Relaxed structures from a DFT study of the reaction OH* + EtSH → SEt* + H2O (surface group's replacement) on hydroxylated α-Al2O3(0001), with 15.3 bridging OH per nm²

They can include metastable forms and reference structures, such as a clean host or a free molecule. Learned potentials proposed many of the starting structures, and made any amorphous part.

A slab (Al49C2H27O84S), relaxed in r2SCAN+rVV10 with the first 35 atoms held:
163
Lattice="12.5758 0 0 -6.2879 10.891 0 0 0 25" pbc="T T F"
Al 0.001 0 6
Al 8.085 1.556 6
Al 3.594 3.112 6
Al -0.897 4.668 6
Al 7.187 6.224 6
Al 2.696 7.78 6
Al -1.796 9.335 6
O 11.002 0.59 6.137
O 1.299 1.069 6.137
O 3.871 1.453 6.137
O 6.511 2.146 6.137
O 9.383 2.625 6.137
O -0.621 3.009 6.137
O 2.019 3.702 6.137
O 4.892 4.181 6.137
O 7.464 4.565 6.137
O -2.472 5.258 6.137
O 0.401 5.737 6.137
O 2.972 6.121 6.137
O 5.612 6.814 6.137
O -4.091 7.293 6.137
O -1.519 7.677 6.137
O 1.121 8.369 6.137
O 3.994 8.848 6.137
O 6.565 9.233 6.137
O -3.37 9.925 6.137
O -0.498 10.404 6.137
O 2.074 10.789 6.137
Al 5.391 1.038 7.002
Al 0.899 2.594 7.002
Al 8.984 4.149 7.002
Al 4.492 5.705 7.002
Al 0.001 7.261 7.002
Al -4.491 8.817 7.002
Al 3.594 10.373 7.002
Al 2.695 0.519 7.281
Al 10.78 2.075 7.281
Al 6.289 3.631 7.28
Al 1.797 5.187 7.28
Al -2.694 6.743 7.281
Al 5.39 8.299 7.281
Al 0.899 9.854 7.28
O 4.276 0.065 8.28
O 6.789 0.559 8.278
O 9.598 0.933 8.279
O -0.216 1.621 8.281
O 2.297 2.115 8.278
O 5.107 2.488 8.278
O 7.869 3.177 8.28
O 10.382 3.67 8.278
O 0.615 4.044 8.278
O 3.376 4.733 8.28
O 5.89 5.227 8.278
O 8.699 5.6 8.278
O -1.115 6.289 8.278
O 1.4 6.783 8.277
O 4.208 7.156 8.28
O 6.969 7.845 8.281
O -3.093 8.339 8.278
O -0.284 8.712 8.278
O 2.479 9.401 8.279
O 4.993 9.894 8.278
O -4.775 10.268 8.279
Al 3.595 3.111 9.145
Al -0.897 4.667 9.149
Al 8.087 1.554 9.151
Al 7.188 6.222 9.152
Al 2.695 7.779 9.151
Al -1.795 9.333 9.151
Al -6.286 10.89 9.152
Al 5.389 1.036 9.61
Al 0.896 2.594 9.613
Al 8.981 4.149 9.611
Al 4.489 5.706 9.61
Al -0.002 7.263 9.611
Al -4.494 8.818 9.611
Al 3.591 10.374 9.612
O 8.36 0.12 10.464
O 11.186 0.478 10.469
O 1.113 0.965 10.467
O 3.868 1.675 10.46
O 6.695 2.033 10.466
O 9.197 2.519 10.466
O -0.621 3.232 10.466
O 2.201 3.591 10.473
O 4.708 4.074 10.461
O 7.462 4.788 10.463
O -2.289 5.145 10.465
O 0.212 5.63 10.459
O 2.969 6.343 10.466
O 5.795 6.699 10.47
O 8.297 7.188 10.466
O -1.521 7.901 10.462
O 1.306 8.259 10.464
O 3.807 8.744 10.466
O 6.564 9.456 10.464
O -3.188 9.813 10.468
O -0.684 10.299 10.466
Al 2.695 0.517 11.39
Al 10.781 2.074 11.39
Al 6.293 3.628 11.384
Al 1.789 5.188 11.389
Al -2.694 6.741 11.386
Al 5.392 8.298 11.386
Al 0.899 9.851 11.388
Al 12.554 0.022 11.725
Al 8.064 1.574 11.723
Al 3.58 3.12 11.708
Al -0.922 4.687 11.719
Al 7.165 6.244 11.725
Al 2.674 7.796 11.722
Al -1.82 9.356 11.722
O 6.938 0.442 12.609
H 4.821 0.601 12.65
O 9.605 1.098 12.568
O -0.424 1.542 12.63
O 2.451 2.009 12.612
O 5.117 2.653 12.563
O 7.664 3.097 12.626
O -2.046 3.556 12.608
H 8.421 3.708 12.647
O 0.617 4.231 12.59
O 3.199 4.658 12.603
O 6.043 5.108 12.617
H 3.944 5.286 12.612
O 8.706 5.766 12.566
O -1.322 6.21 12.621
O 1.537 6.67 12.589
H -0.57 6.827 12.638
O 4.217 7.323 12.568
O 6.764 7.765 12.629
O -2.945 8.223 12.608
O -0.279 8.88 12.569
O 2.273 9.316 12.631
O 5.142 9.777 12.612
O -4.769 10.439 12.571
O -2.221 10.878 12.626
H 0.327 2.158 12.666
H 7.519 8.377 12.651
H 3.024 9.934 12.654
H 7.325 0.163 13.442
H 2.834 1.727 13.446
H -1.655 3.28 13.441
H 6.459 4.806 13.429
H -2.554 7.939 13.437
H 5.543 9.493 13.438
H 9.775 1.353 13.475
H 5.281 2.897 13.473
H 0.706 4.57 13.485
H 8.881 6.015 13.473
H 1.776 6.431 13.49
H 4.364 7.622 13.465
H -0.118 9.137 13.476
H -4.602 10.695 13.478
H 2.707 4.575 14.352
H 2.706 7.889 14.928
H 4.406 6 15.012
S 2.359 4.929 15.628
C 3.7 6.166 15.828
C 3.202 7.602 15.858
H 4.038 8.29 16.023
H 2.487 7.748 16.669
H 4.215 5.923 16.758

A slab (Al49C2H27O84S), relaxed in r2SCAN+rVV10 with the first 35 atoms held:
163
Lattice="12.5758 0 0 -6.2879 10.891 0 0 0 25" pbc="T T F"
Al 0.001 0 6
Al 8.085 1.556 6
Al 3.594 3.112 6
Al -0.897 4.668 6
Al 7.187 6.224 6
Al 2.696 7.78 6
Al -1.796 9.335 6
O 11.002 0.59 6.137
O 1.299 1.069 6.137
O 3.871 1.453 6.137
O 6.511 2.146 6.137
O 9.383 2.625 6.137
O -0.621 3.009 6.137
O 2.019 3.702 6.137
O 4.892 4.181 6.137
O 7.464 4.565 6.137
O -2.472 5.258 6.137
O 0.401 5.737 6.137
O 2.972 6.121 6.137
O 5.612 6.814 6.137
O -4.091 7.293 6.137
O -1.519 7.677 6.137
O 1.121 8.369 6.137
O 3.994 8.848 6.137
O 6.565 9.233 6.137
O -3.37 9.925 6.137
O -0.498 10.404 6.137
O 2.074 10.789 6.137
Al 5.391 1.038 7.002
Al 0.899 2.594 7.002
Al 8.984 4.149 7.002
Al 4.492 5.705 7.002
Al 0.001 7.261 7.002
Al -4.491 8.817 7.002
Al 3.594 10.373 7.002
Al 2.695 0.519 7.281
Al 10.78 2.075 7.281
Al 6.289 3.631 7.281
Al 1.797 5.187 7.281
Al -2.694 6.743 7.28
Al 5.39 8.298 7.281
Al 0.899 9.854 7.281
O 4.275 0.065 8.28
O 6.789 0.559 8.278
O 9.598 0.933 8.279
O -0.216 1.621 8.281
O 2.297 2.115 8.278
O 5.107 2.488 8.278
O 7.869 3.177 8.28
O 10.383 3.671 8.279
O 0.615 4.044 8.28
O 3.376 4.732 8.28
O 5.89 5.226 8.277
O 8.699 5.6 8.278
O -1.115 6.289 8.28
O 1.398 6.783 8.276
O 4.207 7.156 8.278
O 6.97 7.845 8.28
O -3.093 8.338 8.278
O -0.284 8.713 8.278
O 2.48 9.401 8.28
O 4.992 9.894 8.279
O -4.775 10.268 8.28
Al 3.595 3.11 9.148
Al 7.187 6.222 9.15
Al -1.795 9.333 9.149
Al 8.087 1.554 9.151
Al -0.897 4.667 9.151
Al 2.695 7.778 9.152
Al -6.287 10.889 9.152
Al 5.389 1.038 9.609
Al 0.895 2.595 9.612
Al 8.981 4.149 9.611
Al 4.487 5.708 9.612
Al -0.001 7.262 9.611
Al -4.496 8.816 9.611
Al 3.591 10.372 9.613
O 8.36 0.121 10.464
O 11.186 0.478 10.47
O 1.112 0.965 10.467
O 3.868 1.676 10.46
O 6.696 2.034 10.466
O 9.197 2.521 10.467
O -0.621 3.232 10.468
O 2.199 3.587 10.475
O 4.706 4.075 10.462
O 7.462 4.788 10.463
O -2.289 5.144 10.467
O 0.212 5.629 10.463
O 2.965 6.343 10.459
O 5.797 6.701 10.466
O 8.299 7.188 10.466
O -1.522 7.9 10.463
O 1.305 8.262 10.461
O 3.806 8.742 10.468
O 6.563 9.456 10.465
O -3.187 9.812 10.467
O -0.686 10.3 10.466
Al 2.695 0.517 11.377
Al 10.78 2.073 11.389
Al 6.291 3.63 11.384
Al 1.795 5.189 11.393
Al -2.694 6.74 11.386
Al 5.389 8.296 11.392
Al 0.9 9.852 11.385
Al 12.553 0.019 11.725
Al 8.063 1.576 11.722
Al 3.576 3.131 11.715
Al -0.919 4.686 11.721
Al 7.164 6.245 11.72
Al 2.671 7.797 11.725
Al -1.82 9.353 11.721
O 6.936 0.445 12.611
H 4.834 0.593 12.635
O 9.603 1.1 12.57
O -0.423 1.54 12.633
O 2.465 1.996 12.626
O 5.116 2.652 12.56
O 7.661 3.098 12.629
O -2.044 3.555 12.612
O 0.618 4.222 12.593
O 3.179 4.659 12.613
O 6.038 5.112 12.608
H 3.924 5.284 12.629
O 8.705 5.766 12.568
O -1.32 6.21 12.625
O 1.528 6.674 12.584
H -0.564 6.823 12.637
O 4.215 7.317 12.555
O 6.763 7.764 12.629
O -2.942 8.222 12.611
O -0.279 8.882 12.567
O 2.268 9.32 12.629
O 5.138 9.779 12.607
O -4.765 10.437 12.566
O -2.216 10.879 12.627
H 0.326 2.158 12.665
H 8.413 3.713 12.651
H 7.515 8.38 12.652
H 3.026 9.928 12.653
H 7.334 0.158 13.436
H 2.917 1.644 13.398
H -1.643 3.273 13.437
H 6.434 4.83 13.436
H -2.538 7.932 13.433
H 5.507 9.486 13.443
H 9.77 1.363 13.474
H 5.304 2.882 13.469
H 0.744 4.565 13.48
H 8.87 6.03 13.472
H 1.81 6.453 13.478
H 4.387 7.466 13.485
H -0.107 9.134 13.473
H -4.604 10.698 13.471
H 2.702 3.509 14.608
H 5.081 3.773 15.418
S 2.803 5.63 15.55
C 2.934 3.813 15.628
H 4.375 2.238 15.966
C 4.309 3.328 16.049
H 2.15 3.44 16.287
H 2.563 5.851 16.854
H 4.535 3.604 17.081

A slab (Al49C2H27O84S), relaxed in r2SCAN+rVV10 with the first 35 atoms held:
163
Lattice="12.5758 0 0 -6.2879 10.891 0 0 0 25" pbc="T T F"
Al 0.001 0 6
Al 8.085 1.556 6
Al 3.594 3.112 6
Al -0.897 4.668 6
Al 7.187 6.224 6
Al 2.696 7.78 6
Al -1.796 9.335 6
O 11.002 0.59 6.137
O 1.299 1.069 6.137
O 3.871 1.453 6.137
O 6.511 2.146 6.137
O 9.383 2.625 6.137
O -0.621 3.009 6.137
O 2.019 3.702 6.137
O 4.892 4.181 6.137
O 7.464 4.565 6.137
O -2.472 5.258 6.137
O 0.401 5.737 6.137
O 2.972 6.121 6.137
O 5.612 6.814 6.137
O -4.091 7.293 6.137
O -1.519 7.677 6.137
O 1.121 8.369 6.137
O 3.994 8.848 6.137
O 6.565 9.233 6.137
O -3.37 9.925 6.137
O -0.498 10.404 6.137
O 2.074 10.788 6.137
Al 5.39 1.038 7.002
Al 0.899 2.594 7.002
Al 8.984 4.149 7.002
Al 4.492 5.705 7.002
Al 0.001 7.261 7.002
Al -4.49 8.817 7.002
Al 3.594 10.373 7.002
Al 2.695 0.519 7.281
Al 10.78 2.075 7.281
Al 6.289 3.631 7.28
Al 1.797 5.187 7.281
Al -2.694 6.742 7.281
Al 5.39 8.299 7.281
Al 0.899 9.854 7.281
O 4.276 0.065 8.28
O 6.789 0.559 8.278
O 9.598 0.933 8.279
O -0.216 1.621 8.281
O 2.297 2.116 8.278
O 5.107 2.489 8.277
O 7.869 3.177 8.28
O 10.382 3.671 8.278
O 0.615 4.044 8.279
O 3.376 4.733 8.281
O 5.89 5.227 8.278
O 8.699 5.601 8.278
O -1.115 6.289 8.279
O 1.399 6.782 8.278
O 4.207 7.156 8.281
O 6.97 7.845 8.281
O -3.093 8.339 8.278
O -0.283 8.712 8.278
O 2.479 9.401 8.281
O 4.992 9.894 8.279
O -4.775 10.268 8.279
Al 3.595 3.111 9.146
Al 8.087 1.554 9.151
Al -0.897 4.667 9.151
Al 7.187 6.222 9.151
Al 2.695 7.778 9.153
Al -1.794 9.333 9.151
Al -6.287 10.89 9.151
Al 5.39 1.037 9.61
Al 0.895 2.596 9.611
Al 8.981 4.15 9.611
Al 4.488 5.707 9.612
Al -0.002 7.262 9.612
Al -4.494 8.817 9.611
Al 3.591 10.372 9.613
O 8.361 0.12 10.464
O 11.186 0.478 10.469
O 1.113 0.966 10.466
O 3.871 1.676 10.459
O 6.695 2.033 10.467
O 9.196 2.52 10.465
O -0.623 3.231 10.464
O 2.202 3.589 10.473
O 4.707 4.074 10.463
O 7.462 4.789 10.462
O -2.289 5.145 10.465
O 0.212 5.63 10.462
O 2.968 6.342 10.468
O 5.795 6.702 10.468
O 8.298 7.188 10.466
O -1.522 7.901 10.462
O 1.306 8.259 10.466
O 3.807 8.743 10.468
O 6.564 9.457 10.465
O -3.187 9.814 10.467
O -0.684 10.299 10.466
Al 2.696 0.518 11.38
Al 10.779 2.074 11.387
Al 6.294 3.63 11.385
Al 1.79 5.185 11.394
Al -2.694 6.741 11.386
Al 5.391 8.298 11.389
Al 0.9 9.851 11.388
Al 12.555 0.021 11.723
Al 8.063 1.575 11.722
Al 3.58 3.127 11.711
Al -0.921 4.688 11.722
Al 7.164 6.244 11.723
Al 2.674 7.797 11.726
Al -1.82 9.355 11.723
O 6.937 0.443 12.609
H 4.829 0.596 12.644
O 9.605 1.099 12.569
O -0.419 1.547 12.626
O 2.458 2.002 12.613
H 0.326 2.173 12.622
O 5.116 2.654 12.567
O 7.663 3.097 12.627
O -2.047 3.556 12.608
H 8.416 3.711 12.649
O 0.617 4.221 12.58
O 3.19 4.655 12.619
O 6.039 5.11 12.608
H 3.937 5.28 12.634
O 8.705 5.766 12.566
O -1.325 6.211 12.622
O 1.534 6.671 12.592
H -0.57 6.824 12.643
O 4.216 7.321 12.569
O 6.764 7.766 12.628
O -2.945 8.224 12.609
O -0.279 8.881 12.568
O 2.271 9.318 12.63
O 5.144 9.78 12.612
O -4.766 10.441 12.569
O -2.219 10.88 12.627
H 7.52 8.377 12.651
H 3.023 9.934 12.655
H 7.327 0.16 13.439
H 2.887 1.676 13.408
H -1.655 3.283 13.441
H 6.429 4.83 13.439
H -2.551 7.937 13.436
H 5.537 9.491 13.439
H 9.766 1.366 13.474
H 5.291 2.911 13.472
H 0.74 4.506 13.493
H 8.878 6.015 13.473
H 1.801 6.429 13.482
H 4.379 7.567 13.479
H -0.112 9.131 13.476
H -4.595 10.701 13.474
H 2.68 4.349 14.493
H 0.977 2.445 14.738
H 3.353 1.766 15.39
C 1.414 2.696 15.705
S 1.972 4.434 15.654
H 2.133 0.695 16.096
C 2.514 1.721 16.089
H 0.612 2.68 16.445
H 2.91 1.945 17.079

A slab (Al49C2H25O83S), relaxed in r2SCAN+rVV10 with the first 35 atoms held:
160
Lattice="12.5758 0 0 -6.2879 10.891 0 0 0 25" pbc="T T F"
Al 0.001 0 6
Al 8.085 1.556 6
Al 3.594 3.112 6
Al -0.897 4.668 6
Al 7.187 6.224 6
Al 2.696 7.78 6
Al -1.796 9.335 6
O 11.002 0.59 6.137
O 1.299 1.069 6.137
O 3.871 1.453 6.137
O 6.511 2.146 6.137
O 9.383 2.625 6.137
O -0.621 3.009 6.137
O 2.019 3.702 6.137
O 4.892 4.181 6.137
O 7.464 4.565 6.137
O -2.472 5.258 6.137
O 0.401 5.737 6.137
O 2.972 6.121 6.137
O 5.612 6.814 6.137
O -4.091 7.293 6.137
O -1.519 7.677 6.137
O 1.121 8.369 6.137
O 3.994 8.848 6.137
O 6.565 9.233 6.137
O -3.37 9.925 6.137
O -0.498 10.404 6.137
O 2.074 10.789 6.137
Al 5.391 1.038 7.002
Al 0.899 2.594 7.002
Al 8.984 4.149 7.002
Al 4.492 5.705 7.002
Al 0.001 7.261 7.002
Al -4.491 8.817 7.002
Al 3.594 10.373 7.002
Al 2.695 0.518 7.284
Al 10.779 2.072 7.281
Al 6.29 3.629 7.282
Al 1.799 5.187 7.28
Al -2.697 6.744 7.276
Al 5.39 8.299 7.282
Al 0.901 9.856 7.278
O 4.276 0.07 8.28
O 6.789 0.558 8.275
O 9.6 0.931 8.275
O -0.213 1.623 8.281
O 2.297 2.127 8.299
O 5.11 2.495 8.289
O 7.87 3.174 8.279
O 10.381 3.668 8.272
O 0.622 4.047 8.293
O 3.378 4.722 8.29
O 5.886 5.217 8.285
O 8.696 5.597 8.275
O -1.123 6.292 8.265
O 1.4 6.782 8.275
O 4.207 7.15 8.276
O 6.972 7.844 8.274
O -3.092 8.341 8.272
O -0.285 8.715 8.277
O 2.477 9.399 8.276
O 4.993 9.894 8.275
O -4.773 10.271 8.276
Al -0.914 4.669 9.134
Al 7.188 6.222 9.149
Al 8.091 1.548 9.153
Al 3.607 3.108 9.173
Al 2.699 7.781 9.153
Al -1.802 9.339 9.15
Al -6.286 10.888 9.156
Al 5.398 1.034 9.617
Al 0.895 2.588 9.619
Al 8.969 4.141 9.612
Al 4.502 5.702 9.615
Al -0.014 7.29 9.587
Al -4.494 8.814 9.608
Al 3.596 10.366 9.614
O 0.162 5.652 10.416
O 3.807 8.728 10.45
O 8.366 0.114 10.457
O 11.191 0.476 10.464
O 1.115 0.963 10.465
O 3.868 1.677 10.461
O 6.705 2.032 10.461
O 9.203 2.514 10.463
O -0.621 3.235 10.463
O 2.218 3.618 10.545
O 4.675 4.09 10.535
O 7.457 4.784 10.463
O -2.3 5.138 10.461
O 2.972 6.301 10.452
O 5.809 6.704 10.451
O 8.311 7.182 10.451
O -1.522 7.901 10.454
O 1.315 8.228 10.468
O 6.568 9.458 10.454
O -3.179 9.808 10.458
O -0.672 10.291 10.465
Al 1.687 5.233 11.249
Al 2.7 0.495 11.375
Al 10.781 2.061 11.389
Al 6.303 3.625 11.41
Al -2.691 6.743 11.381
Al 5.403 8.299 11.397
Al 0.926 9.832 11.388
Al 12.557 0.007 11.737
Al 8.064 1.569 11.727
Al -0.952 4.674 11.711
Al 7.187 6.247 11.715
Al 2.722 7.767 11.742
Al -1.797 9.348 11.723
Al 3.599 3.091 11.785
O 5.172 2.579 12.537
O 0.629 4.251 12.533
O 6.956 0.416 12.606
O 9.609 1.098 12.566
O -0.415 1.54 12.626
O 2.437 1.951 12.584
H 0.344 2.146 12.639
O 7.669 3.097 12.623
O -2.04 3.544 12.618
O 6.016 5.143 12.566
O 8.721 5.761 12.556
O -1.313 6.204 12.612
O 1.662 6.559 12.59
H -0.576 6.837 12.639
O 4.264 7.395 12.586
O 6.799 7.77 12.599
O -2.931 8.22 12.599
H 7.547 8.388 12.625
O -0.256 8.842 12.557
O 2.282 9.292 12.611
O 5.124 9.782 12.578
O -4.758 10.413 12.551
O -2.208 10.863 12.623
H 4.828 0.594 12.652
H 8.416 3.716 12.663
H 3.05 9.887 12.661
H 4.554 6.495 12.781
H 2.176 6.175 13.336
H 7.344 0.14 13.44
H 2.782 1.652 13.429
H 5.26 2.876 13.447
H -1.636 3.258 13.44
H 0.735 4.681 13.384
H -2.565 7.941 13.441
H 5.349 9.413 13.435
H 9.772 1.342 13.476
H 6.161 4.945 13.494
H 8.868 6 13.471
H -0.067 9.075 13.466
H -4.58 10.596 13.473
S 3.438 4.526 13.877
H 1.566 3.121 14.519
C 2.387 3.596 15.057
H 3.641 1.811 15.195
H 1.959 4.326 15.747
C 3.178 2.562 15.846
H 3.987 3.039 16.401
H 2.535 2.037 16.558

A slab (Al49C2H25O83S), relaxed in r2SCAN+rVV10 with the first 35 atoms held:
160
Lattice="12.5758 0 0 -6.2879 10.891 0 0 0 25" pbc="T T F"
Al 0.001 0 6
Al 8.085 1.556 6
Al 3.594 3.112 6
Al -0.897 4.668 6
Al 7.187 6.224 6
Al 2.696 7.78 6
Al -1.796 9.335 6
O 11.002 0.59 6.137
O 1.299 1.069 6.137
O 3.871 1.453 6.137
O 6.511 2.146 6.137
O 9.383 2.625 6.137
O -0.621 3.009 6.137
O 2.019 3.702 6.137
O 4.892 4.181 6.137
O 7.464 4.565 6.137
O -2.472 5.258 6.137
O 0.401 5.737 6.137
O 2.972 6.121 6.137
O 5.612 6.814 6.137
O -4.091 7.293 6.137
O -1.519 7.677 6.137
O 1.121 8.369 6.137
O 3.994 8.848 6.137
O 6.565 9.233 6.137
O -3.37 9.925 6.137
O -0.498 10.404 6.137
O 2.074 10.789 6.137
Al 5.391 1.038 7.002
Al 0.899 2.594 7.002
Al 8.984 4.149 7.002
Al 4.492 5.705 7.002
Al 0.001 7.261 7.002
Al -4.491 8.817 7.002
Al 3.594 10.373 7.002
Al 2.694 0.518 7.285
Al 10.779 2.071 7.281
Al 6.29 3.629 7.282
Al 1.799 5.187 7.279
Al -2.696 6.744 7.276
Al 5.39 8.299 7.282
Al 0.901 9.856 7.279
O 4.276 0.072 8.282
O 6.788 0.559 8.277
O 9.599 0.931 8.276
O -0.214 1.622 8.28
O 2.297 2.125 8.298
O 5.11 2.496 8.292
O 7.87 3.173 8.279
O 10.38 3.667 8.273
O 0.621 4.046 8.29
O 3.381 4.723 8.287
O 5.887 5.217 8.285
O 8.698 5.597 8.273
O -1.123 6.292 8.264
O 1.4 6.782 8.274
O 4.208 7.151 8.276
O 6.972 7.843 8.275
O -3.092 8.342 8.272
O -0.286 8.716 8.277
O 2.477 9.399 8.277
O 4.993 9.893 8.276
O -4.774 10.27 8.277
Al -0.915 4.668 9.136
Al 7.191 6.222 9.146
Al 8.09 1.548 9.154
Al 3.604 3.109 9.17
Al 2.699 7.781 9.154
Al -1.803 9.341 9.152
Al -6.286 10.887 9.158
Al 5.395 1.035 9.62
Al 0.895 2.586 9.62
Al 8.974 4.14 9.611
Al 4.503 5.703 9.61
Al -0.016 7.291 9.586
Al -4.493 8.817 9.61
Al 3.596 10.364 9.615
O 0.157 5.65 10.411
O 2.973 6.303 10.447
O 8.364 0.113 10.46
O 11.189 0.472 10.465
O 1.115 0.959 10.465
O 3.868 1.681 10.469
O 6.701 2.035 10.467
O 9.201 2.513 10.465
O -0.624 3.233 10.458
O 2.227 3.629 10.525
O 4.68 4.094 10.538
O 7.463 4.784 10.458
O -2.299 5.136 10.463
O 5.809 6.701 10.454
O 8.313 7.183 10.45
O -1.522 7.903 10.453
O 1.314 8.23 10.466
O 3.807 8.727 10.454
O 6.567 9.454 10.458
O -3.181 9.81 10.462
O -0.673 10.292 10.466
Al 1.683 5.238 11.234
Al 2.697 0.496 11.397
Al 10.782 2.059 11.389
Al 6.308 3.633 11.405
Al -2.684 6.741 11.381
Al 5.4 8.293 11.401
Al 0.923 9.83 11.39
Al 12.553 0.002 11.738
Al 8.065 1.567 11.728
Al -0.945 4.67 11.72
Al 7.195 6.251 11.706
Al 2.719 7.763 11.744
Al -1.799 9.35 11.724
Al 3.602 3.093 11.776
O 0.643 4.231 12.505
O 6.953 0.42 12.61
O 9.608 1.095 12.566
O -0.419 1.535 12.623
O 2.414 1.972 12.556
H 0.341 2.142 12.632
O 5.16 2.617 12.553
O 7.671 3.098 12.628
O -2.038 3.541 12.62
O 6.036 5.139 12.571
O 8.722 5.76 12.559
O -1.311 6.201 12.611
O 1.642 6.562 12.567
H -0.563 6.821 12.646
O 4.26 7.355 12.586
O 6.799 7.766 12.602
O -2.929 8.217 12.6
H 7.542 8.391 12.632
O -0.257 8.847 12.558
O 2.284 9.288 12.615
O 5.119 9.768 12.583
O -4.765 10.414 12.563
O -2.215 10.86 12.624
H 4.816 0.594 12.666
H 8.426 3.708 12.663
H 4.522 6.427 12.668
H 3.05 9.885 12.662
H 7.342 0.141 13.442
H -1.639 3.256 13.445
H 0.823 4.504 13.411
H 2.063 6.157 13.355
H -2.558 7.942 13.441
H 5.362 9.411 13.44
H 9.777 1.334 13.477
H 2.629 1.858 13.485
H 5.284 2.819 13.48
H 6.331 4.908 13.454
H 8.875 6.018 13.467
H -0.073 9.076 13.468
H -4.579 10.624 13.478
S 3.104 4.357 13.995
H 4.793 5.984 14.65
H 5.264 4.337 15.107
C 4.425 5.043 15.059
H 3.06 5.98 16.444
C 3.884 5.266 16.463
H 3.51 4.336 16.894
H 4.668 5.662 17.115

A slab (Al49C2H25O83S), relaxed in r2SCAN+rVV10 with the first 35 atoms held:
160
Lattice="12.5758 0 0 -6.2879 10.891 0 0 0 25" pbc="T T F"
Al 0.001 0 6
Al 8.085 1.556 6
Al 3.594 3.112 6
Al -0.897 4.668 6
Al 7.187 6.224 6
Al 2.696 7.78 6
Al -1.796 9.335 6
O 11.002 0.59 6.137
O 1.299 1.069 6.137
O 3.871 1.453 6.137
O 6.511 2.146 6.137
O 9.383 2.625 6.137
O -0.621 3.009 6.137
O 2.019 3.702 6.137
O 4.892 4.181 6.137
O 7.464 4.565 6.137
O -2.472 5.258 6.137
O 0.401 5.737 6.137
O 2.972 6.121 6.137
O 5.612 6.814 6.137
O -4.091 7.293 6.137
O -1.519 7.677 6.137
O 1.121 8.369 6.137
O 3.994 8.848 6.137
O 6.565 9.233 6.137
O -3.37 9.925 6.137
O -0.498 10.404 6.137
O 2.074 10.789 6.137
Al 5.391 1.038 7.002
Al 0.899 2.594 7.002
Al 8.984 4.149 7.002
Al 4.492 5.705 7.002
Al 0.001 7.261 7.002
Al -4.491 8.817 7.002
Al 3.594 10.373 7.002
Al 2.695 0.518 7.284
Al 10.779 2.072 7.281
Al 6.29 3.629 7.282
Al 1.799 5.187 7.28
Al -2.697 6.744 7.276
Al 5.39 8.299 7.282
Al 0.901 9.856 7.278
O 4.276 0.071 8.282
O 6.789 0.559 8.276
O 9.599 0.931 8.276
O -0.213 1.622 8.279
O 2.297 2.126 8.298
O 5.11 2.495 8.29
O 7.87 3.174 8.28
O 10.379 3.668 8.272
O 0.621 4.046 8.292
O 3.379 4.722 8.288
O 5.887 5.217 8.286
O 8.697 5.597 8.275
O -1.123 6.292 8.265
O 1.399 6.782 8.275
O 4.207 7.15 8.275
O 6.973 7.844 8.274
O -3.091 8.342 8.272
O -0.285 8.715 8.277
O 2.477 9.399 8.276
O 4.993 9.893 8.275
O -4.773 10.271 8.276
Al -0.917 4.668 9.137
Al 7.189 6.223 9.15
Al 8.09 1.549 9.154
Al 3.607 3.108 9.172
Al 2.699 7.781 9.152
Al -1.801 9.34 9.151
Al -6.287 10.887 9.155
Al 5.399 1.035 9.619
Al 0.894 2.588 9.617
Al 8.97 4.142 9.613
Al 4.504 5.703 9.614
Al -0.015 7.29 9.587
Al -4.492 8.815 9.608
Al 3.596 10.365 9.614
O 0.158 5.651 10.414
O 5.812 6.707 10.447
O 8.366 0.113 10.459
O 11.19 0.474 10.463
O 1.116 0.963 10.464
O 3.871 1.679 10.467
O 6.702 2.034 10.466
O 9.202 2.514 10.464
O -0.624 3.234 10.459
O 2.225 3.618 10.534
O 4.675 4.09 10.536
O 7.458 4.785 10.463
O -2.299 5.137 10.464
O 2.972 6.299 10.451
O 8.314 7.184 10.452
O -1.521 7.903 10.454
O 1.315 8.227 10.467
O 3.808 8.726 10.451
O 6.569 9.458 10.454
O -3.178 9.809 10.46
O -0.672 10.292 10.467
Al 1.681 5.229 11.236
Al 2.7 0.498 11.376
Al 10.78 2.06 11.388
Al 6.304 3.63 11.413
Al -2.686 6.743 11.383
Al 5.404 8.297 11.395
Al 0.926 9.829 11.389
Al 12.556 0.005 11.735
Al 8.065 1.568 11.728
Al -0.948 4.673 11.722
Al 7.195 6.25 11.715
Al 2.724 7.762 11.742
Al -1.797 9.35 11.724
Al 3.598 3.097 11.784
O 0.64 4.226 12.5
O 6.025 5.149 12.549
O 6.956 0.416 12.609
O 9.609 1.096 12.565
O -0.414 1.541 12.619
O 2.434 1.96 12.582
H 0.341 2.153 12.609
O 5.162 2.595 12.555
O 7.665 3.093 12.627
O -2.039 3.542 12.622
O 8.728 5.762 12.556
O -1.309 6.205 12.613
O 1.654 6.553 12.571
H -0.565 6.829 12.643
O 4.265 7.384 12.585
O 6.801 7.771 12.599
O -2.929 8.221 12.601
H 7.547 8.391 12.626
O -0.257 8.845 12.559
O 2.283 9.286 12.613
O 5.123 9.779 12.578
O -4.759 10.417 12.552
O -2.21 10.866 12.625
H 4.828 0.594 12.655
H 8.407 3.718 12.673
H 3.051 9.881 12.664
H 4.562 6.482 12.76
H 7.346 0.14 13.441
H 2.767 1.66 13.43
H -1.637 3.257 13.446
H 0.864 4.509 13.39
H 2.059 6.201 13.387
H -2.558 7.938 13.44
H 5.352 9.41 13.434
H 9.773 1.341 13.475
H 5.298 2.886 13.459
H 6.047 4.988 13.494
H 8.871 5.997 13.472
H -0.071 9.083 13.468
H -4.584 10.598 13.474
S 3.394 4.556 13.917
H 1.007 2.652 14.649
H 3.499 2.398 15.038
C 2.986 3.348 15.234
C 1.507 3.117 15.5
H 1.009 4.065 15.718
H 3.457 3.754 16.131
H 1.372 2.464 16.368
